Relaxed crystal structures

Ca2YSbO6 (P21/c), relaxed in r2SCAN:
{"group": "P2_1/n", "cell": {"a": 5.594, "b": 5.804, "c": 8.056, "beta": 89.84}, "sites": [["Ca", "4e", 0.985, 0.053, 0.2517], ["Y", "2b", 0.5, 0, 0], ["Sb", "2c", 0, 0.5, 0], ["O", "4e", 0.1109, 0.4529, 0.2331], ["O", "4e", 0.7124, 0.3145, 0.0541], ["O", "4e", 0.6793, 0.2846, 0.4367]]}

La3Mg2SbO9 (P-3c1), relaxed in r2SCAN:
{"group": "P-3c1", "cell": {"a": 5.659, "c": 13.706}, "sites": [["La", "2a", 0, 0, 0.25], ["La", "4d", "1/3", "2/3", 0.3927], ["Mg", "4d", "1/3", "2/3", 0.1639], ["Sb", "2b", 0, 0, 0], ["O", "6f", 0.5746, 0, 0.25], ["O", "12g", 0.916, 0.6826, 0.9165]]}

Ca6Y7Sb3O24 (P-1), relaxed in r2SCAN:
{"group": "P-1", "cell": {"a": 11.178, "b": 5.876, "c": 8.129, "alpha": 90.29, "beta": 89.88, "gamma": 90.03}, "sites": [["Y", "1c", 0, 0.5, 0], ["Sb", "1e", 0.5, 0.5, 0], ["Sb", "2i", 0.249, 0.0004, 0.501], ["Y", "2i", 0.2539, -0.003, -0.0015], ["Y", "1g", 0, 0.5, 0.5], ["Y", "1h", 0.5, 0.5, 0.5], ["Y", "2i", 0.9864, 0.0679, 0.2439], ["Ca", "2i", 0.4918, 0.0526, 0.2531], ["Ca", "2i", 0.2599, 0.5511, 0.2501], ["Ca", "2i", 0.7529, 0.5521, 0.2457], ["O", "2i", 0.0684, 0.4242, 0.2526], ["O", "2i", 0.5515, 0.448, 0.2345], ["O", "2i", 0.1865, 0.9491, 0.2696], ["O", "2i", 0.6895, 0.947, 0.2712], ["O", "2i", 0.3532, 0.3237, 0.0482], ["O", "2i", 0.8466, 0.2961, 0.0813], ["O", "2i", 0.39, 0.8094, 0.4429], ["O", "2i", 0.8975, 0.8232, 0.4348], ["O", "2i", 0.339, 0.2802, 0.4348], ["O", "2i", 0.8437, 0.2758, 0.4302], ["O", "2i", 0.4148, 0.7856, 0.0649], ["O", "2i", 0.9103, 0.8245, 0.0674]]}

Mg2Sc3SbO9 (P3c1), relaxed in r2SCAN:
{"group": "P3c1", "cell": {"a": 5.258, "c": 14.125}, "sites": [["Sb", "2a", 0, 0, 0.158], ["Mg", "2a", 0, 0, 0.365], ["Sc", "2b", "1/3", "2/3", 0.3145], ["Sc", "2b", "1/3", "2/3", 0.5217], ["Sc", "2c", "2/3", "1/3", 0.4762], ["Mg", "2c", "2/3", "1/3", 0.1903], ["O", "6d", 0.2945, -0.0006, 0.2481], ["O", "6d", 0.9661, 0.3103, 0.5878], ["O", "6d", 0.6281, 0.6619, 0.9198]]}

Mg2Sc3SbO9 (P3), relaxed in r2SCAN:
{"group": "P3", "cell": {"a": 5.257, "c": 14.112}, "sites": [["Sb", "1a", 0, 0, 0.158], ["Mg", "1a", 0, 0, 0.3647], ["Sc", "1a", 0, 0, 0.6458], ["Sc", "1a", 0, 0, 0.8535], ["Sc", "1b", "1/3", "2/3", 0.021], ["Sc", "1b", "1/3", "2/3", 0.3159], ["Mg", "1b", "1/3", "2/3", 0.523], ["Sc", "1b", "1/3", "2/3", 0.8062], ["Mg", "1c", "2/3", "1/3", 0.1931], ["Sb", "1c", "2/3", "1/3", 0.4871], ["Mg", "1c", "2/3", "1/3", 0.6938], ["Sc", "1c", "2/3", "1/3", 0.9785], ["O", "3d", 0.689, 0.0343, 0.0885], ["O", "3d", 0.2916, -0.0054, 0.2484], ["O", "3d", 0.3575, 0.3685, 0.4171], ["O", "3d", 0.96, 0.3308, 0.5781], ["O", "3d", 0.0006, 0.7019, 0.7507], ["O", "3d", 0.631, 0.6642, 0.9215]]}

Ca7Zr3Sb2O18 (P1), relaxed in r2SCAN:
{"group": "P1", "cell": {"a": 5.588, "b": 5.771, "c": 12.692, "alpha": 76.45, "beta": 77.31, "gamma": 89.99}, "sites": [["Sb", "1a", 0, 0.5, 0], ["Zr", "1a", 0.5046, 0.0039, 0.002], ["Ca", "1a", 0.8323, 0.3425, 0.3382], ["Sb", "1a", 0.34, 0.8402, 0.3375], ["Zr", "1a", 0.6659, 0.1688, 0.6686], ["Zr", "1a", 0.1719, 0.6681, 0.6687], ["Ca", "1a", 0.9108, 0.9768, 0.188], ["Ca", "1a", 0.4082, 0.4673, 0.188], ["Ca", "1a", 0.7717, 0.7005, 0.4986], ["Ca", "1a", 0.2449, 0.209, 0.5008], ["Ca", "1a", 0.5678, 0.6341, 0.8372], ["Ca", "1a", 0.0955, 0.1305, 0.8352], ["O", "1a", 0.7882, 0.1931, 0.0285], ["O", "1a", 0.2266, 0.7891, 0.9625], ["O", "1a", 0.6961, 0.6745, 0.0311], ["O", "1a", 0.2963, 0.2985, 0.9618], ["O", "1a", 0.0262, 0.4024, 0.1535], ["O", "1a", 0.3224, 0.8883, 0.1713], ["O", "1a", 0.5314, 0.143, 0.2986], ["O", "1a", 0.1519, 0.534, 0.3716], ["O", "1a", 0.6424, 0.6811, 0.3], ["O", "1a", 0.0325, 0.9997, 0.3666], ["O", "1a", 0.6313, 0.3033, 0.5139], ["O", "1a", 0.3592, 0.7982, 0.5004], ["O", "1a", 0.3468, 0.9419, 0.7096], ["O", "1a", 0.9929, 0.3812, 0.6378], ["O", "1a", 0.4447, 0.4447, 0.7137], ["O", "1a", 0.8823, 0.8812, 0.634], ["O", "1a", 0.6851, 0.0386, 0.8401], ["O", "1a", 0.9782, 0.5453, 0.8415]]}

CaZrO3 (Cc), no spin, relaxed in r2SCAN:
{"group": "Cc", "cell": {"a": 24.763, "b": 5.615, "c": 5.767, "beta": 103.01}, "sites": [["Ca", "4a", 0, 0.238, 0], ["Ca", "4a", 0.1631, 0.2469, 0.0645], ["Ca", "4a", 0.3331, 0.2379, 0.2407], ["Zr", "4a", 0.0852, 0.2535, 0.5367], ["Zr", "4a", 0.2537, 0.2535, 0.7062], ["Zr", "4a", 0.4191, 0.2502, 0.8704], ["O", "4a", 0.0039, 0.357, 0.4132], ["O", "4a", 0.0707, 0.0589, 0.8325], ["O", "4a", 0.1061, 0.452, 0.2636], ["O", "4a", 0.1704, 0.1535, 0.6529], ["O", "4a", 0.241, 0.4374, 0.0172], ["O", "4a", 0.2746, 0.0418, 0.4509], ["O", "4a", 0.338, 0.3557, 0.8372], ["O", "4a", 0.4035, 0.0586, 0.5465], ["O", "4a", 0.4411, 0.4541, 0.183]]}

La3Mg2SbO9 (P1), relaxed in r2SCAN:
{"group": "P1", "cell": {"a": 5.62, "b": 5.639, "c": 12.696, "alpha": 77.21, "beta": 77.07, "gamma": 89.78}, "sites": [["Sb", "1a", 0, 0.5, 0], ["Mg", "1a", 0.4986, 0.0018, 0.0065], ["Mg", "1a", 0.8304, 0.329, 0.3348], ["Mg", "1a", 0.3336, 0.8291, 0.3346], ["Sb", "1a", 0.6652, 0.1626, 0.6683], ["Mg", "1a", 0.168, 0.6639, 0.6631], ["La", "1a", 0.9183, 0.9227, 0.1846], ["La", "1a", 0.4153, 0.4419, 0.186], ["La", "1a", 0.7498, 0.7256, 0.486], ["La", "1a", 0.242, 0.2071, 0.4863], ["La", "1a", 0.5767, 0.6102, 0.8348], ["La", "1a", 0.0878, 0.1097, 0.8356], ["O", "1a", 0.7857, 0.2077, 0.0219], ["O", "1a", 0.2348, 0.7839, 0.9654], ["O", "1a", 0.7162, 0.7013, 0.0195], ["O", "1a", 0.2878, 0.2979, 0.9664], ["O", "1a", 0.9933, 0.4231, 0.159], ["O", "1a", 0.3392, 0.8916, 0.1664], ["O", "1a", 0.5453, 0.1457, 0.3121], ["O", "1a", 0.1195, 0.5127, 0.3569], ["O", "1a", 0.6458, 0.6388, 0.313], ["O", "1a", 0.0167, 0.0195, 0.3559], ["O", "1a", 0.6653, 0.2564, 0.5099], ["O", "1a", 0.3287, 0.7757, 0.5033], ["O", "1a", 0.3754, 0.9317, 0.704], ["O", "1a", 0.9559, 0.3796, 0.6442], ["O", "1a", 0.4354, 0.4191, 0.7023], ["O", "1a", 0.8788, 0.8912, 0.6435], ["O", "1a", 0.6628, 0.0688, 0.8308], ["O", "1a", 0.0047, 0.5645, 0.8365]]}

Ca7Zr3Sb2O18 (P1), relaxed in r2SCANh:
{"group": "P1", "cell": {"a": 5.575, "b": 5.757, "c": 12.664, "alpha": 76.44, "beta": 77.31, "gamma": 89.99}, "sites": [["Sb", "1a", 0, 0.5, 0], ["Zr", "1a", 0.5045, 0.0039, 0.0021], ["Ca", "1a", 0.8325, 0.3426, 0.3381], ["Sb", "1a", 0.34, 0.8403, 0.3374], ["Zr", "1a", 0.6659, 0.1689, 0.6686], ["Zr", "1a", 0.172, 0.6682, 0.6687], ["Ca", "1a", 0.9108, 0.977, 0.1881], ["Ca", "1a", 0.4082, 0.4673, 0.188], ["Ca", "1a", 0.7717, 0.7008, 0.4984], ["Ca", "1a", 0.2448, 0.2091, 0.5006], ["Ca", "1a", 0.568, 0.6339, 0.8374], ["Ca", "1a", 0.0954, 0.1303, 0.8353], ["O", "1a", 0.788, 0.1939, 0.0283], ["O", "1a", 0.2264, 0.7884, 0.9628], ["O", "1a", 0.6968, 0.6747, 0.0309], ["O", "1a", 0.2955, 0.2983, 0.9621], ["O", "1a", 0.0259, 0.4027, 0.1532], ["O", "1a", 0.3229, 0.8885, 0.1715], ["O", "1a", 0.5312, 0.1424, 0.2987], ["O", "1a", 0.1522, 0.5348, 0.3713], ["O", "1a", 0.6418, 0.6813, 0.3001], ["O", "1a", 0.0332, 0.9998, 0.3663], ["O", "1a", 0.6315, 0.3033, 0.5139], ["O", "1a", 0.3585, 0.798, 0.5002], ["O", "1a", 0.347, 0.9418, 0.7096], ["O", "1a", 0.9927, 0.3816, 0.6379], ["O", "1a", 0.4444, 0.4445, 0.7137], ["O", "1a", 0.8826, 0.8816, 0.6341], ["O", "1a", 0.6844, 0.039, 0.8401], ["O", "1a", 0.9791, 0.5458, 0.8418]]}

Ca7Zr3Sb2O18 (P21/c), relaxed in r2SCAN:
{"group": "P2_1/c", "cell": {"a": 13.736, "b": 5.744, "c": 9.741, "beta": 90.62}, "sites": [["Ca", "2c", 0, 0.5, 0], ["Sb", "4e", 0.1694, -0.0058, 0.1702], ["Zr", "4e", 0.3333, 0.4969, 0.3354], ["Zr", "2d", 0.5, 0, 0.5], ["Ca", "4e", 0.0744, 0.0575, 0.8351], ["Ca", "4e", 0.4132, 0.0517, 0.1614], ["Ca", "4e", 0.7509, 0.0447, 0.4906], ["O", "4e", 0.1297, 0.4513, 0.8589], ["O", "4e", 0.4511, 0.4627, 0.2025], ["O", "4e", 0.7832, 0.4581, 0.5269], ["O", "4e", 0.2567, 0.2795, 0.1925], ["O", "4e", 0.5818, 0.305, 0.5313], ["O", "4e", 0.9039, 0.2969, 0.8488], ["O", "4e", 0.38, 0.3014, 0.9369], ["O", "4e", 0.7137, 0.2987, 0.2722], ["O", "4e", 0.0585, 0.3252, 0.6029]]}

Ca7Zr3Sb2O18 (P3), relaxed in r2SCAN:
{"group": "P3", "cell": {"a": 5.65, "c": 14.264}, "sites": [["Ca", "1a", 0, 0, 0], ["Zr", "1a", 0, 0, 0.4982], ["Sb", "1b", "1/3", "2/3", 0.1643], ["Zr", "1b", "1/3", "2/3", 0.6628], ["Zr", "1c", "2/3", "1/3", 0.3332], ["Sb", "1c", "2/3", "1/3", 0.8247], ["Ca", "1a", 0, 0, 0.2644], ["Ca", "1a", 0, 0, 0.7786], ["Ca", "1b", "1/3", "2/3", 0.4319], ["Ca", "1b", "1/3", "2/3", 0.945], ["Ca", "1c", "2/3", "1/3", 0.1044], ["Ca", "1c", "2/3", "1/3", 0.5997], ["O", "3d", 0.0802, 0.3674, 0.0821], ["O", "3d", 0.5878, -0.0046, 0.2418], ["O", "3d", 0.7454, 0.6785, 0.404], ["O", "3d", 0.2706, 0.3503, 0.5687], ["O", "3d", 0.4175, 0.0261, 0.7328], ["O", "3d", 0.9333, 0.6563, 0.8927]]}
